Relaxed surfaces of Yb2Pa2O7 (Fd-3m)

Miller indices refer to the conventional cell with roughly a = 11.2 Å. A slab's termination, or an adsorbate's site, needn't be the most stable one. Unless it was free, the lattice is the bulk crystal's, which may come from another functional.

A (111) slab (28 O, 8 Pa and 8 Yb atoms, net moment 6.5 μB), relaxed in r2SCAN with the first 22 atoms held:
44
Lattice="7.6682 0 0 -3.8341 6.6408 0 0 0 26.4568" pbc="T T F"
O 1.917 1.337 10.555
O 0.199 4.312 10.555
O 3.635 4.312 10.555
O 5.751 1.107 10.718
Yb 0 0 11.501
Yb 3.834 0 11.501
Yb -1.917 3.32 11.501
Pa 1.917 3.32 11.501
O -1.917 5.534 12.283
O 0.199 2.329 12.446
O 3.635 2.329 12.446
O 1.917 5.304 12.446
O 4.033 0.115 14.011
O 7.469 0.115 14.011
O 5.751 3.09 14.011
Pa 0 2.214 14.631
Pa 3.834 2.214 14.631
Yb -1.917 5.534 14.631
Pa 1.917 5.534 14.631
O 1.917 1.337 15.251
O 0.199 4.312 15.251
O 3.635 4.312 15.251
O 0.234 2.349 7.692
O 3.6 2.349 7.692
O 1.917 5.263 7.692
Pa 1.917 1.169 8.418
Pa 0.054 4.396 8.418
Pa 3.78 4.396 8.418
Yb 5.751 1.107 8.566
O -1.917 3.55 8.967
O -3.635 6.526 8.967
O -0.199 6.526 8.967
O -0.423 1.97 16.633
O 4.257 1.97 16.633
O 1.917 6.022 16.633
O -1.917 5.534 16.822
Yb 1.917 1.043 17.664
Yb -0.056 4.459 17.664
Yb 3.89 4.459 17.664
O 1.917 3.32 17.947
Pa 5.751 1.107 18.144
O 3.947 0.065 18.591
O 7.555 0.065 18.591
O 5.751 3.19 18.591

A (331) slab (70 O, 20 Pa and 20 Yb atoms, net moment 19.2 μB), relaxed in r2SCAN with the first 41 atoms held:
110
Lattice="7.6682 0 0 3.8341 16.7124 0 0 0 27.8748" pbc="T T F"
Pa 3.834 0.88 11.793
Pa 7.668 0.88 11.793
Yb 5.751 9.236 11.793
Pa 9.585 9.236 11.793
O 9.585 16.547 12.039
O 3.635 7.962 12.298
O 7.867 7.962 12.298
O 9.585 13.634 12.726
O 5.751 13.908 12.661
O 4.033 5.323 12.92
O 7.469 5.323 12.92
Yb 1.917 3.958 13.037
Pa 5.751 3.958 13.037
Yb 3.834 12.314 13.037
Yb 7.668 12.314 13.037
O 4.033 2.593 13.154
O 7.469 2.593 13.154
O 5.751 10.995 13.348
O 9.585 10.721 13.412
O 4.033 16.667 13.776
O 7.469 16.667 13.776
O 5.751 8.082 14.034
Pa 3.834 7.037 14.281
Pa 7.668 7.037 14.281
Pa 5.751 15.393 14.281
Yb 9.585 15.393 14.281
O 1.917 5.991 14.527
O 4.033 14.119 14.785
O 7.469 14.119 14.785
O 5.751 3.353 15.149
O 1.917 3.079 15.214
O 3.635 11.48 15.407
O 7.867 11.48 15.407
Yb 3.834 1.759 15.525
Yb 7.668 1.759 15.525
Yb 5.751 10.115 15.525
Pa 9.585 10.115 15.525
O 3.635 8.75 15.642
O 7.867 8.75 15.642
O 5.751 0.44 15.836
O 1.917 0.166 15.9
O 3.523 9.749 7.894
O 7.979 9.749 7.894
O 1.917 1.224 8.13
Pa 1.917 8.177 8.137
O 3.69 7.1 8.285
O 7.812 7.1 8.285
Yb 5.751 8.217 8.424
Yb 4.006 16.595 8.446
Yb 7.497 16.595 8.446
O 5.751 15.064 8.515
O 9.585 15.864 8.537
O 3.972 4.226 8.89
O 7.531 4.226 8.89
O 9.585 12.322 8.878
Pa 5.751 3.254 9.204
Pa 3.763 11.29 9.296
Pa 7.739 11.29 9.296
Yb 1.917 3.095 9.379
O 5.751 10.238 9.537
O 4.25 1.688 9.79
O 7.252 1.688 9.79
O 1.917 7.653 10.22
O 5.751 7.398 10.371
Yb 3.793 6.075 10.467
Yb 7.709 6.075 10.467
Pa 5.751 14.348 10.478
O 4.082 15.798 10.545
O 7.42 15.798 10.545
O 3.955 13.059 10.595
O 7.548 13.059 10.595
Yb 9.585 14.511 10.558
O 5.751 4.551 10.903
O 1.917 4.824 10.916
O 3.684 10.489 11.301
O 7.818 10.489 11.301
O 1.917 1.951 11.452
O 4.136 6.023 16.189
O 7.366 6.023 16.189
Yb 1.917 4.894 16.644
O 9.585 14.242 16.554
Pa 3.823 13.139 16.847
Pa 7.68 13.139 16.847
Pa 5.751 4.791 17.023
O 5.751 12.051 17.109
O 3.785 3.581 17.348
O 7.718 3.581 17.348
O 5.751 9.11 17.516
O 9.585 9.478 17.594
Yb 9.585 16.207 17.715
O 3.859 0.915 17.88
O 7.643 0.915 17.88
O 1.917 6.706 17.901
Yb 3.823 7.823 17.868
Yb 7.679 7.823 17.868
Pa 5.751 16.343 18.024
O 4.127 14.943 18.103
O 7.375 14.943 18.103
O 5.751 6.332 18.344
O 3.423 11.98 18.653
O 8.079 11.98 18.653
Yb 5.751 10.594 18.974
Pa 3.675 2.595 19.207
Pa 7.827 2.595 19.207
O 5.751 3.322 19.23
Pa 9.585 10.566 19.388
O 1.917 3.773 19.484
O 3.678 9.458 19.641
O 7.824 9.458 19.641
O 1.917 1.143 19.678
